Relaxed structures from a DFT study of an O vacancy near the interface of amorphous SiO2 on amorphous InGaZnO4

They can include metastable forms and reference structures, such as a clean host or a free molecule. Learned potentials proposed many of the starting structures, and made any amorphous part.

A periodic cell (Ga40In40O299Si70Zn40, charge +1, net moment 1 μB), relaxed in HSE06:
489
Lattice="11 11 0 -11 11 0 0 0 26.3236" pbc="T T T"
O -4.133 4.564 0.02
O -6.248 10.33 0.024
O 4.736 10.319 0.045
Si -1.694 10.092 0.09
Si 9.309 10.089 0.077
O -3.383 9.977 0.18
O 7.617 9.972 0.166
O -1.251 11.563 0.412
O 9.745 11.562 0.391
O -4.29 12.904 0.417
O 6.706 12.911 0.419
O 1.555 7.497 0.51
O 1.562 18.502 0.537
Zn -2.161 2.164 0.58
Zn 0.435 5.819 0.589
Zn -2.162 13.166 0.589
O -6.356 14.767 0.564
O 4.633 14.781 0.569
Zn 0.435 16.82 0.58
O 2.16 2.505 0.731
Ga -4.733 11.164 0.723
Ga 6.27 11.167 0.702
O 2.155 13.518 0.715
O -8.866 10.45 0.83
O 2.097 10.453 0.802
In -5.609 5.82 0.925
In 5.392 5.806 0.911
O -1.469 6.061 1.011
O -1.469 17.063 0.994
O -4.339 7.467 1.115
O 6.65 7.461 1.111
O -1.004 9.061 1.164
O -1.001 20.062 1.156
In -2.375 7.619 1.889
Ga 0.929 8.751 1.889
In -2.378 18.622 1.866
Ga 0.935 19.746 1.917
Zn 3.004 3.879 1.972
Zn 3 14.892 1.967
O -1.934 3.229 2.173
O 1.062 4.749 2.193
In -9.088 12.016 2.208
In 1.88 12.028 2.18
O -1.943 14.24 2.18
O 1.047 15.755 2.196
O -4.955 10.793 2.489
O 6.046 10.816 2.468
O 4.323 5.42 2.676
Zn 4.6 9.424 2.671
O 4.322 16.442 2.687
O 2.708 8.492 2.82
Zn -6.389 9.404 2.753
Ga -0.3 3.623 2.858
O -8.281 8.483 2.866
Ga -0.315 14.637 2.875
O -0.016 7.51 3.083
O -10.254 10.275 3.134
O 0.732 10.279 3.121
O -0.028 18.514 3.103
O -4.998 13.852 3.21
O 5.998 13.88 3.193
O 0.457 2.028 3.329
O 3.496 10.973 3.31
O 0.447 13.039 3.325
O -7.492 10.949 3.381
O -7.857 13.54 3.441
O 3.121 13.565 3.434
Zn -3.136 13.518 3.47
Zn 7.857 13.512 3.453
O 8.164 8.578 3.642
Zn 3.665 7.021 3.72
O -2.823 8.574 3.672
Zn 7.404 10.33 3.834
Ga -5.444 15.526 3.8
Ga 5.554 15.547 3.807
Zn 3.664 18.014 3.779
O -3.983 5.649 3.948
Zn 0.816 5.929 3.893
Zn -3.581 10.328 3.856
O -3.984 16.632 3.927
Zn 0.811 16.93 3.883
In -5.965 12.22 4.028
In 5.017 12.242 3.985
Ga 2.24 9.879 4.132
O 5.133 8.256 4.208
Ga -8.771 9.863 4.181
O 8.55 11.865 4.238
O -5.858 8.238 4.3
O -2.44 11.87 4.253
O -0.639 4.551 4.485
O -0.65 15.556 4.516
In -0.368 0.636 4.651
In -0.36 11.646 4.655
Zn 6.827 7.436 4.804
In -1.013 8.199 4.771
In -1.059 19.181 4.786
O 2.436 6.172 4.945
Zn -4.139 7.429 4.88
O 2.4 17.167 4.961
O 6.154 10.939 5.245
Ga -8.449 13.216 5.167
Ga 2.536 13.234 5.158
O -4.816 10.922 5.282
In -2.575 4.963 5.37
O -9.272 11.579 5.416
O 1.734 11.582 5.384
In -2.595 15.988 5.395
O -6.227 15.591 5.467
O 4.753 15.618 5.467
O -3.692 14.206 5.619
O 7.299 14.199 5.599
O -8.42 9.034 5.745
O 2.66 9.056 5.685
O -0.454 9.874 5.737
O -0.499 20.867 5.726
O -2.353 6.972 5.836
O -2.439 18 5.844
Zn 5.031 9.381 5.908
O -6.755 12.896 5.922
O 4.234 12.909 5.88
Zn -5.907 9.346 5.989
O 0.245 7.051 6.096
O 1.858 3.595 6.209
O 0.158 18.051 6.157
O -0.904 1.89 6.299
Zn -0.12 3.673 6.294
Ga 3.15 4.974 6.276
In 7.914 12.267 6.346
O -0.88 12.887 6.322
O 1.853 14.58 6.271
Zn -0.15 14.692 6.345
Ga 3.136 15.998 6.298
In -3.058 12.287 6.365
Ga 1.962 7.55 6.489
Ga 1.866 18.544 6.546
Ga 5.656 14.572 6.736
Ga -5.348 14.534 6.753
O 6.172 7.991 6.877
O -4.726 7.981 6.972
In 1.984 10.514 7.234
O -1.525 4.804 7.282
In -9.008 10.514 7.274
O -1.581 15.834 7.335
O 3.186 6.449 7.407
Ga -0.963 6.656 7.468
O 4.239 10.19 7.537
O 8.116 10.521 7.465
O -2.827 10.566 7.507
O 2.943 17.38 7.477
Zn -0.958 9.865 7.612
O -6.748 10.164 7.562
Ga 4.477 12.015 7.604
O -4.867 12.858 7.614
O 6.105 12.88 7.583
Ga -1.004 17.664 7.561
Zn -1.007 20.872 7.6
O -4.393 4.949 7.675
Ga -6.49 11.986 7.656
O -4.485 15.932 7.739
Ga 7.478 8.822 7.857
Ga -3.437 8.877 7.915
O -7.031 14.931 7.913
O 3.989 14.918 7.904
Zn 5.304 6.633 8.043
O 1.628 8.631 8.151
O -8.239 12.274 8.232
O 2.723 12.293 8.154
O 1.603 19.65 8.247
Zn -0.63 1.7 8.317
O -1.745 8.148 8.259
O -1.822 19.159 8.296
Zn -5.243 6.656 8.414
O -10.703 11.008 8.43
Zn -0.631 12.689 8.355
O -2.502 13.279 8.45
O 8.472 13.253 8.433
Ga 2.436 3.037 8.54
O 0.325 11.002 8.47
Ga 2.377 14.049 8.451
Ga -3.011 4.063 8.579
O 0.412 6.162 8.732
Ga -3.055 15.082 8.65
O 0.6 3.263 8.77
O 0.548 14.306 8.774
O 0.333 17.221 8.864
In 2.272 7.016 9.401
Ga -4.144 12.48 9.384
Ga 6.756 12.557 9.365
In 2.314 17.975 9.429
O -6.622 7.63 9.508
O 4.366 7.644 9.494
Ga -0.196 4.705 9.637
O -4.127 9.085 9.623
O 6.808 9.126 9.565
In 4.722 9.64 9.647
In -6.218 9.613 9.689
O -5.939 11.7 9.673
O 5.011 11.74 9.655
Ga -0.235 15.722 9.71
Zn 4.815 15.114 9.813
O -2.03 4.907 9.919
O 6.616 14.356 9.92
Zn -6.078 15.185 9.861
Zn 0.929 9.683 10.002
O -4.322 14.274 9.977
O -2.078 15.976 10.006
Zn 0.93 20.616 9.986
O 3.12 14.02 10.245
O -7.787 14.049 10.304
O -4.669 6.147 10.439
O 3.374 5.631 10.584
O 3.504 16.565 10.616
O -4.861 16.89 10.57
O 2.862 10.133 10.722
In 8.292 9.873 10.753
O -8.105 10.119 10.756
O 10.293 10.351 10.794
O -3.328 11.669 10.818
O 7.616 11.805 10.805
O -0.691 10.34 10.88
In -2.64 9.649 10.95
In -7.763 12.125 10.997
In 3.175 12.123 10.998
O 1.375 8.027 11.11
Ga -3.035 5.849 11.219
O 1.446 18.97 11.161
O 0.523 4.981 11.316
Ga -6.179 6.719 11.336
Ga 4.707 6.731 11.326
Ga -3.225 16.7 11.346
O -1.2 2.491 11.402
O 0.558 15.947 11.381
Zn 2.36 4.29 11.533
O -1.246 13.471 11.462
Zn 2.401 15.238 11.55
O -1.996 7.282 11.692
Ga -0.372 0.892 11.811
In 7.773 13.697 11.776
Ga -0.401 11.875 11.88
In -3.28 13.525 11.875
O 1.335 1.534 11.97
O 1.302 12.576 12.008
O -6.194 8.459 12.084
O 4.704 8.456 12.075
In 0.15 6.896 12.366
O -5.306 13.423 12.375
O 5.767 13.485 12.361
Zn -0.428 3.832 12.598
O -3.342 4.635 12.578
O 7.575 9.357 12.64
Zn -0.482 14.808 12.626
In 0.481 17.779 12.562
In 2.683 8.906 12.742
In -8.209 8.989 12.71
O -3.381 15.486 12.7
O -3.385 9.451 12.878
O 4.534 5.664 13.1
O -7.387 12.024 13.097
O 3.655 12.116 13.065
O 4.668 16.648 13.091
O 9.913 10.981 13.33
O 2.179 6.845 13.406
Zn -2.581 18.769 13.425
O -0.72 19.296 13.428
O 2.426 4.152 13.468
Ga 5.739 9.157 13.501
O -1.044 11.024 13.452
Si 5.172 12.501 13.532
O 2.512 15.158 13.482
O 2.354 17.853 13.476
Zn -2.45 7.856 13.584
Ga -5.196 9.146 13.563
O 5.983 11.071 13.598
Zn 7.933 11.143 13.635
Si -5.884 12.465 13.573
O -0.786 16.508 13.645
O -0.736 5.469 13.662
O -0.562 8.364 13.732
O -9.697 9.95 13.748
O -5.039 11.085 13.705
O 1.391 10.134 13.783
Si 3.094 5.6 13.921
Zn -3.06 11.128 13.896
O 8.251 13.049 13.95
In -5.095 15.176 13.936
In 6.056 15.158 13.926
Si 3.249 16.565 13.935
In 1.939 2.058 13.985
In 1.932 13.02 14.008
Si -0.25 20.752 14.034
O -0.12 2.621 14.081
O -2.752 13.031 14.06
Si -0.139 9.857 14.179
O -0.121 13.687 14.164
O -4.301 7.715 14.447
O 6.678 7.784 14.419
O -6.881 9.2 14.522
O 4.093 9.208 14.52
O -5.915 13.485 14.799
O 5.206 13.468 14.795
Si -1.502 2.468 14.922
Si -1.506 13.517 14.999
Si -1.207 5.383 15.204
Si -1.251 16.429 15.207
O -2.304 6.576 15.447
O -2.347 17.62 15.416
O -1.863 3.938 15.515
O 3.391 5.611 15.507
O -1.905 14.999 15.54
O -4.663 16.32 15.514
O 3.517 16.597 15.517
O -4.588 5.246 15.555
Si -3.99 17.73 15.636
O -0.794 20.833 15.577
Si -3.949 6.676 15.66
O -0.618 10 15.737
O -8.883 12.965 15.954
O 2.148 12.984 15.973
O -1.225 1.409 16.104
O 0.07 5.607 16.144
Si -6.91 9.659 16.092
Si 4.071 9.682 16.086
O 0.043 16.666 16.125
O -1.228 12.529 16.241
O -5.593 10.568 16.304
O 5.378 10.61 16.27
O -8.227 10.478 16.503
O 2.752 10.489 16.52
O 7.88 10.732 16.497
O -3.083 10.779 16.461
Si 9.494 10.893 16.583
Si -1.471 10.993 16.678
Si 3.593 5.101 17.035
O -4.308 7.342 17.081
O 6.671 7.391 17.06
O -6.733 8.413 17.086
O 4.255 8.453 17.101
Si -8.505 11.966 17.126
O -6.591 14.729 17.075
O 4.412 14.704 17.106
Si 3.628 16.087 17.052
Si 2.485 11.974 17.151
Si -4.47 11.179 17.262
Si 6.504 11.167 17.262
O -4.672 12.776 17.411
O 6.324 12.762 17.443
O 2.109 15.947 17.615
Si 0.591 16.494 17.63
O 2.108 4.931 17.672
Si 0.583 5.464 17.655
Si -5.705 7.467 17.893
Si 5.277 7.486 17.886
Si -6.03 13.511 17.945
O 4.465 6.103 17.963
O -7.191 12.392 17.987
O 3.792 12.386 18.033
Si 4.971 13.491 17.983
O 4.479 17.086 18.003
O 10.006 10.671 18.086
O -1.075 10.741 18.208
O -9.694 11.894 18.212
O 1.267 11.908 18.209
O 0.528 6.953 18.294
O 0.561 17.981 18.27
O -0.401 4.485 18.489
O -0.389 15.521 18.48
O -4.503 10.522 18.737
O 6.438 10.5 18.732
Si -0.062 0.648 18.991
Si -0.066 11.69 19.059
O -0.913 2.003 19.226
O 5.743 8.05 19.337
O -5.241 8.071 19.328
O -0.904 13.052 19.292
O -5.665 14.064 19.427
O 5.351 14.055 19.457
O 2.565 8.053 19.61
O 2.585 19.111 19.58
Si -0.656 3.502 19.744
Si 1.114 7.342 19.733
Si 1.153 18.366 19.709
Si -0.651 14.563 19.758
Si -5.127 9.597 19.9
Si 5.842 9.579 19.906
O 4.308 9.918 20.311
O -6.66 9.951 20.302
O -10.748 10.98 20.416
O 3.109 3.997 20.457
O 0.14 8.375 20.504
O 0.296 11.01 20.465
O 3.118 14.974 20.466
O 1.368 17.01 20.541
O 0.159 19.357 20.505
O 1.288 5.984 20.58
O 0.649 3.457 20.685
O -1.896 4.019 20.667
O 0.649 14.516 20.701
Si -6.311 14.824 20.678
Si 4.699 14.828 20.697
O -1.892 15.093 20.675
Si -7.678 8.823 20.841
O 5.264 5.329 20.87
Si 3.306 8.781 20.858
O 5.252 16.342 20.877
Si 1.747 4.538 21.103
Si 1.775 15.567 21.103
Si 0.6 9.696 21.334
O -4.288 9.776 21.256
O 6.687 9.777 21.257
Si 0.598 20.698 21.314
O 4.035 7.624 21.737
O -6.963 7.655 21.719
O 2.166 9.536 21.715
O -8.829 9.578 21.686
O -6.048 13.983 22.03
Si -6 6.405 22.066
Si 5.003 6.378 22.069
O 4.959 14.001 22.056
Si -2.185 3.944 22.255
Si -2.188 14.959 22.259
O 6.457 6.947 22.432
O -4.542 6.966 22.424
O -3.47 14.027 22.522
O 7.539 14.013 22.548
O 1.897 4.696 22.698
O -0.179 9.802 22.721
O 1.905 15.744 22.696
O -0.183 20.806 22.701
O -2.116 8.036 22.837
Si -4.247 10.361 22.78
Si 6.741 10.361 22.781
O -2.118 19.035 22.827
O -2.472 5.41 22.929
O -4.925 11.824 22.887
O 6.066 11.825 22.904
O -0.851 3.433 23.006
Si -4.894 13.421 22.999
Si 6.109 13.422 23.019
O -0.859 14.425 23.003
O -2.469 16.408 22.977
O -2.667 10.602 23.084
O 8.324 10.597 23.074
Si -3.152 6.864 23.192
Si -3.153 17.869 23.203
O 4.354 5.541 23.322
O 4.352 16.581 23.33
Si -1.577 9.465 23.404
Si 9.422 9.467 23.39
O -4.9 9.361 23.842
O 6.089 9.36 23.843
Si 2.904 5.053 23.892
Si 2.909 16.073 23.9
O -5.218 13.885 24.52
O 5.78 13.895 24.536
Si -0.451 3.47 24.576
Si -0.448 14.46 24.571
O 2.36 6.349 24.717
O 2.36 17.35 24.75
O 0.712 2.384 24.845
O 2.952 3.701 24.798
O -3.418 6.889 24.803
O 0.721 13.377 24.824
O 2.958 14.704 24.78
O -3.414 17.907 24.813
O -1.327 9.417 24.989
O -1.323 20.416 24.975
O -8.178 9.096 25.085
O 2.825 9.092 25.072
O -8.047 11.928 25.117
O 2.965 11.931 25.113
O -0.13 4.96 25.174
O -0.123 15.95 25.168
O -1.885 3.207 25.326
O -1.877 14.195 25.328
Si 2.225 2.376 25.435
Si 2.232 13.38 25.42
In -4.797 8.447 25.623
In 6.193 8.441 25.62
In -2.305 16.278 25.648
In -2.31 5.284 25.666
Si 2.749 7.581 25.696
Si 2.753 18.589 25.718
Si -7.849 10.49 25.892
Si 3.139 10.487 25.884
Si -5.055 14.219 26.091
Si 5.94 14.229 26.105
O -6.691 7.298 26.189
O 4.303 7.284 26.176
O -4.13 15.558 26.319

A periodic cell (Ga40In40O299Si70Zn40), relaxed in HSE06:
489
Lattice="11 11 0 -11 11 0 0 0 26.3236" pbc="T T T"
O -4.126 4.56 0.022
O -6.25 10.33 0.013
O 4.744 10.325 0.039
O -4.133 15.559 0.003
Si -1.692 10.09 0.079
Si 9.307 10.086 0.079
O -3.381 9.972 0.164
O 7.617 9.975 0.169
O -1.257 11.565 0.388
O 9.746 11.561 0.378
O -4.295 12.905 0.406
O 6.709 12.907 0.42
O 1.564 7.501 0.516
O 1.558 18.504 0.531
Zn -2.157 2.163 0.579
Zn 0.445 5.819 0.579
Zn -2.166 13.164 0.605
O -6.364 14.776 0.558
O 4.639 14.778 0.561
Zn 0.439 16.821 0.586
O 2.156 2.507 0.715
Ga -4.732 11.163 0.704
Ga 6.27 11.165 0.716
O 2.169 13.517 0.719
O -8.87 10.456 0.815
O 2.109 10.457 0.81
In -5.604 5.811 0.934
In 5.396 5.81 0.925
O -1.456 6.062 1.003
O -1.464 17.067 1.002
O -4.324 7.451 1.104
O 6.659 7.461 1.12
O -0.999 9.066 1.157
O -1.005 20.063 1.159
In -2.36 7.618 1.885
Ga 0.938 8.753 1.9
In -2.371 18.619 1.89
Ga 0.931 19.746 1.916
Zn 3.005 3.881 1.967
Zn 2.992 14.896 1.98
O -1.949 3.245 2.161
O 1.06 4.754 2.182
In -9.095 12.021 2.197
In 1.895 12.031 2.192
O -1.951 14.252 2.179
O 1.05 15.758 2.194
O -4.952 10.791 2.466
O 6.051 10.805 2.48
O 4.325 5.429 2.682
Zn -6.39 9.404 2.735
Zn 4.611 9.418 2.715
O 4.314 16.429 2.686
Ga -0.31 3.635 2.846
O 2.717 8.495 2.834
O -8.29 8.483 2.853
Ga -0.32 14.645 2.873
O -0.023 7.519 3.085
O -10.259 10.278 3.118
O 0.739 10.28 3.125
O -0.036 18.515 3.101
O -5.013 13.872 3.184
O 5.988 13.867 3.199
O 0.425 2.025 3.285
O 3.503 10.97 3.33
O 0.435 13.038 3.301
O -7.488 10.948 3.352
O -7.878 13.535 3.416
Zn 7.853 13.522 3.45
O 3.113 13.561 3.441
Zn -3.145 13.561 3.493
Zn 3.665 7.02 3.744
O -2.831 8.578 3.651
O 8.166 8.585 3.656
Zn -3.575 10.336 3.834
Ga -5.439 15.54 3.811
Ga 5.548 15.537 3.811
Zn 3.65 18.013 3.767
O -3.988 5.64 3.927
Zn 0.818 5.934 3.886
Zn 7.41 10.335 3.861
O -3.977 16.647 3.938
Zn 0.805 16.935 3.893
In -5.96 12.223 3.997
In 5.024 12.23 4.014
Ga -8.772 9.877 4.165
Ga 2.24 9.88 4.15
O -2.443 11.881 4.232
O 8.545 11.882 4.246
O -5.864 8.228 4.268
O 5.132 8.25 4.254
O -0.644 4.564 4.472
O -0.648 15.572 4.505
In -0.365 0.657 4.645
In -0.362 11.653 4.641
Zn 6.832 7.436 4.839
In -1.036 8.205 4.774
In -1.048 19.197 4.792
O 2.424 6.18 4.944
Zn -4.153 7.426 4.857
O 2.402 17.167 4.958
O -4.823 10.909 5.247
Ga -8.435 13.23 5.162
Ga 2.536 13.233 5.17
O 6.153 10.919 5.266
In -2.576 4.977 5.366
O -9.265 11.588 5.375
O 1.727 11.582 5.388
In -2.59 16.004 5.426
O -6.226 15.619 5.476
O 4.75 15.617 5.471
O -3.673 14.216 5.557
O 7.296 14.216 5.597
O -8.417 9.039 5.723
O 2.621 9.053 5.708
O -0.521 9.896 5.734
O -0.482 20.887 5.718
O -2.392 6.985 5.823
O -6.734 12.912 5.875
O 4.23 12.904 5.89
O -2.425 18.019 5.854
Zn -5.919 9.344 5.953
Zn 5.041 9.351 5.96
O 0.201 7.064 6.104
O 1.864 3.611 6.18
O 0.174 18.075 6.16
O -0.885 1.918 6.291
Zn -0.104 3.703 6.292
Ga 3.148 4.994 6.299
In -3.037 12.304 6.335
O -0.869 12.906 6.296
O 1.857 14.588 6.269
Zn -0.138 14.714 6.336
Ga 3.134 16.007 6.302
In 7.94 12.305 6.36
Ga 1.911 7.551 6.508
Ga 1.88 18.566 6.558
Ga -5.339 14.553 6.744
Ga 5.656 14.591 6.752
O 6.207 7.973 6.939
O -4.753 7.985 6.954
In -8.997 10.535 7.247
O -1.528 4.824 7.277
In 1.982 10.522 7.252
O -1.531 15.848 7.326
O 3.017 6.414 7.449
Ga -0.981 6.673 7.497
O -6.755 10.167 7.516
O 4.234 10.194 7.548
O -2.875 10.605 7.537
O 8.162 10.555 7.458
O -4.838 12.869 7.54
O 2.945 17.39 7.482
Zn -0.988 9.904 7.621
Ga -6.466 11.99 7.61
Ga 4.48 12.019 7.619
O 6.109 12.894 7.58
Ga -0.985 17.678 7.565
Zn -0.963 20.887 7.602
O -4.391 4.971 7.675
O -4.39 15.92 7.696
Ga 7.517 8.869 7.848
Ga -3.469 8.894 7.889
O -6.999 14.932 7.917
O 3.991 14.929 7.913
O -8.222 12.304 8.124
O -1.776 8.179 8.244
O 1.597 8.658 8.186
O 2.723 12.306 8.162
O 1.629 19.68 8.25
Zn -0.608 1.728 8.316
Zn 5.627 6.616 8.326
Zn -0.607 12.72 8.341
O -1.79 19.188 8.289
Zn -5.25 6.676 8.426
O -10.675 11.041 8.416
O -2.478 13.275 8.417
O 8.485 13.28 8.418
O 0.313 11.028 8.459
Ga 2.384 14.062 8.472
Ga 2.464 3.024 8.565
Ga -3.01 4.082 8.576
Ga -3.042 15.055 8.693
O 0.626 3.293 8.773
O 0.35 6.211 8.789
O 0.559 14.327 8.786
O 0.34 17.24 8.874
Ga -4.101 12.42 9.301
In 2.275 7.01 9.401
Ga 6.746 12.586 9.366
In 2.302 17.989 9.443
O -6.636 7.639 9.521
O 4.376 7.651 9.488
O -4.154 9.047 9.603
O 6.835 9.161 9.553
In -6.238 9.623 9.644
O -5.902 11.689 9.561
O 5.012 11.753 9.649
Ga -0.195 4.714 9.658
In 4.741 9.645 9.663
Ga -0.253 15.743 9.713
Zn 4.812 15.131 9.837
O -2.034 4.901 9.93
O -4.342 14.207 9.927
O 6.616 14.379 9.918
Zn -6.073 15.16 9.856
Zn 0.93 9.664 9.999
O -2.085 15.963 10.013
Zn 0.998 20.681 10.008
O -7.755 14.031 10.311
O 3.12 14.03 10.261
O -4.869 16.878 10.424
O -4.685 6.148 10.451
O 3.356 5.636 10.607
O 3.493 16.572 10.625
In 8.345 9.928 10.716
O 2.881 10.131 10.727
O -8.033 10.196 10.805
O 10.349 10.412 10.786
O -3.298 11.621 10.75
O 7.639 11.847 10.777
In -2.635 9.599 10.908
O -0.689 10.317 10.868
In 3.155 12.126 11
O 1.395 8.025 11.125
Ga -3.043 5.853 11.218
In -7.515 12.174 11.161
O 1.462 19.005 11.167
O 0.53 4.981 11.336
Ga 4.727 6.719 11.299
O -1.166 2.504 11.422
Ga -6.194 6.727 11.352
O 0.532 15.963 11.39
Ga -3.201 16.844 11.381
Zn 2.358 4.261 11.532
O -1.315 13.457 11.465
Zn 2.368 15.256 11.552
O -1.99 7.284 11.67
Ga -0.292 0.925 11.841
In -3.395 13.469 11.819
In 7.796 13.708 11.783
Ga -0.436 11.877 11.852
O 1.418 1.576 12.009
O 1.276 12.563 11.988
O -6.203 8.444 12.125
O 4.741 8.446 12.072
O -5.501 13.014 12.128
In 0.17 6.895 12.374
O 5.785 13.494 12.365
Zn -0.422 3.845 12.626
O -3.342 4.647 12.583
O 7.564 9.469 12.577
Zn -0.569 14.822 12.604
O -3.549 15.401 12.564
In 0.428 17.81 12.565
In 2.716 8.897 12.739
In -8.209 8.996 12.736
O -3.403 9.439 12.831
Zn -2.676 18.676 12.934
O 4.563 5.681 13.084
O 3.646 12.149 13.058
O 4.65 16.655 13.107
O 9.938 11.008 13.328
O -7.424 11.902 13.333
O 2.193 6.841 13.417
O -1.036 11.006 13.437
O -0.814 19.302 13.37
O 2.46 4.149 13.472
Ga 5.787 9.176 13.495
Si 5.166 12.521 13.535
O 2.503 15.154 13.483
O 2.32 17.842 13.475
Zn -2.445 7.866 13.557
Ga -5.194 9.119 13.593
O 5.97 11.097 13.636
Zn 7.941 11.158 13.607
Si -5.879 12.383 13.583
O -0.75 5.483 13.676
O -0.566 8.351 13.736
O -0.804 16.494 13.664
O -9.733 9.878 13.766
O 1.403 10.105 13.78
O -5.014 11.031 13.838
Zn -3.037 11.102 13.846
Si 3.122 5.601 13.906
In 6.047 15.177 13.924
Si 3.222 16.566 13.941
In 1.935 2.071 14.037
O -2.777 13.01 14.014
In 1.903 13.045 13.985
O 8.258 13.06 13.956
In -5.01 15.317 14.011
Si -0.3 20.718 14.012
O -0.114 2.635 14.109
O -0.151 13.681 14.135
Si -0.128 9.846 14.17
O 6.827 7.861 14.378
O -4.246 7.71 14.455
O 4.125 9.194 14.517
O -6.877 9.155 14.569
O -5.749 13.555 14.656
O 5.189 13.497 14.793
Si -1.5 2.466 14.938
Si -1.541 13.508 14.961
Si -1.192 5.379 15.228
Si -1.249 16.42 15.231
O -1.853 3.936 15.54
O 3.443 5.605 15.488
O -2.274 6.568 15.522
O -1.952 14.987 15.5
O 3.497 16.598 15.526
O -4.575 5.254 15.56
O -4.635 16.476 15.563
O -2.264 17.623 15.584
Si -3.881 17.862 15.642
O -0.824 20.815 15.563
Si -3.919 6.674 15.681
O -0.615 9.998 15.726
O -8.862 13.012 16.01
O 2.139 12.999 15.952
O -1.224 1.397 16.111
O 0.118 5.576 16.135
Si -6.923 9.654 16.123
Si 4.07 9.679 16.078
O 0.088 16.557 16.117
O -1.265 12.521 16.211
O 5.377 10.596 16.297
O -5.614 10.564 16.362
O -8.231 10.499 16.518
O 2.752 10.503 16.486
O -3.087 10.744 16.487
O 7.882 10.73 16.533
Si 9.494 10.875 16.579
Si -1.477 10.986 16.664
Si 3.658 5.106 17.015
O 6.688 7.559 17.034
O -6.537 14.721 17.036
O -4.318 7.361 17.082
O -6.759 8.419 17.137
O 4.209 8.453 17.111
Si 2.484 11.984 17.122
O 4.431 14.709 17.101
Si 3.634 16.085 17.056
Si -8.493 11.982 17.158
Si -4.462 11.165 17.284
Si 6.505 11.165 17.278
O -4.655 12.767 17.416
O 6.325 12.762 17.441
Si 0.638 5.449 17.644
Si 0.606 16.453 17.631
O 2.175 4.949 17.666
O 2.131 15.925 17.654
O 4.55 6.101 17.931
Si -5.708 7.468 17.905
Si 5.295 7.524 17.86
Si -6.004 13.516 17.948
O -7.175 12.409 18.014
O 3.787 12.391 18.013
Si 4.971 13.489 17.975
O 4.491 17.079 18.009
O 10.034 10.657 18.076
O -1.064 10.738 18.192
O 1.269 11.918 18.186
O 0.553 6.939 18.282
O -9.671 11.898 18.253
O 0.557 17.95 18.255
O -0.337 4.461 18.481
O -0.378 15.496 18.496
O -4.494 10.528 18.77
O 6.428 10.525 18.762
Si -0.057 0.636 18.995
Si -0.056 11.682 19.043
O -0.908 1.993 19.227
O -5.231 8.063 19.343
O 5.729 8.063 19.335
O -0.901 13.033 19.304
O -5.644 14.091 19.421
O 5.341 14.043 19.457
O 2.572 8.042 19.621
O 2.576 19.087 19.574
Si -0.629 3.49 19.737
Si 1.122 7.33 19.728
Si 1.141 18.346 19.695
Si -0.646 14.543 19.771
Si -5.13 9.59 19.913
Si 5.835 9.585 19.918
O -6.67 9.934 20.3
O 4.302 9.92 20.338
O -10.764 10.967 20.426
O 0.321 10.994 20.441
O 3.12 3.999 20.458
O 0.14 8.36 20.494
O 3.118 14.977 20.477
O 1.347 16.997 20.543
O 0.149 19.344 20.487
O -1.874 4.023 20.647
O 1.285 5.971 20.574
O 0.666 3.437 20.695
O 0.652 14.495 20.719
Si -6.299 14.832 20.678
Si 4.698 14.818 20.697
O -1.889 15.075 20.685
Si -7.687 8.802 20.831
O 5.272 5.336 20.878
Si 3.306 8.774 20.87
O 5.263 16.328 20.879
Si 1.755 4.531 21.104
Si 1.77 15.56 21.11
Si 0.598 9.684 21.323
O -4.302 9.771 21.275
O 6.687 9.766 21.267
Si 0.59 20.678 21.307
O -6.97 7.635 21.712
O 2.157 9.516 21.727
O -8.836 9.556 21.677
O 4.035 7.621 21.752
O -6.038 13.98 22.023
Si -5.999 6.394 22.063
Si 5.007 6.379 22.08
O 4.959 13.99 22.056
Si -2.179 3.947 22.233
Si -2.186 14.947 22.269
O 6.459 6.949 22.446
O -4.547 6.967 22.422
O -3.464 14.009 22.531
O 7.542 14.017 22.521
O 1.903 4.705 22.697
O -0.197 9.81 22.699
O 1.902 15.747 22.701
O -0.177 20.778 22.703
O -2.123 8.04 22.826
Si -4.26 10.358 22.796
Si 6.749 10.356 22.787
O -2.114 19.021 22.831
O -2.468 5.415 22.898
O -4.939 11.82 22.906
O 6.082 11.824 22.905
O -0.853 3.434 22.996
Si -4.895 13.418 23.005
Si 6.119 13.421 23.012
O -0.857 14.418 23.015
O -2.475 16.397 22.978
O -2.68 10.602 23.099
O 8.335 10.588 23.073
Si -3.151 6.86 23.181
Si -3.151 17.859 23.212
O 4.359 5.537 23.33
O 4.356 16.571 23.328
Si -1.584 9.466 23.398
Si 9.426 9.453 23.394
Si 2.907 5.054 23.896
O -4.914 9.353 23.851
O 6.098 9.361 23.853
Si 2.913 16.069 23.901
O -5.224 13.898 24.519
O 5.8 13.898 24.53
Si -0.452 3.468 24.566
Si -0.447 14.459 24.583
O 2.366 6.349 24.724
O 0.711 2.381 24.826
O 2.952 3.696 24.789
O -3.41 6.878 24.792
O 0.723 13.379 24.836
O 2.963 14.698 24.777
O 2.369 17.345 24.753
O -3.409 17.901 24.821
O -1.318 9.409 24.98
O -1.324 20.405 24.979
O -8.175 9.09 25.079
O 2.83 9.094 25.077
O -8.047 11.925 25.101
O 2.966 11.929 25.112
O -0.128 4.957 25.164
O -0.123 15.951 25.173
O -1.883 3.204 25.318
O -1.876 14.196 25.34
Si 2.223 2.371 25.424
Si 2.237 13.378 25.426
In -4.794 8.434 25.625
In 6.201 8.442 25.631
In -2.305 5.28 25.669
Si 2.757 7.583 25.703
In -2.304 16.275 25.666
Si 2.756 18.588 25.721
Si -7.85 10.489 25.882
Si 3.147 10.489 25.889
Si -5.061 14.224 26.092
Si 5.947 14.227 26.103
O -6.69 7.295 26.199
O 4.311 7.286 26.178
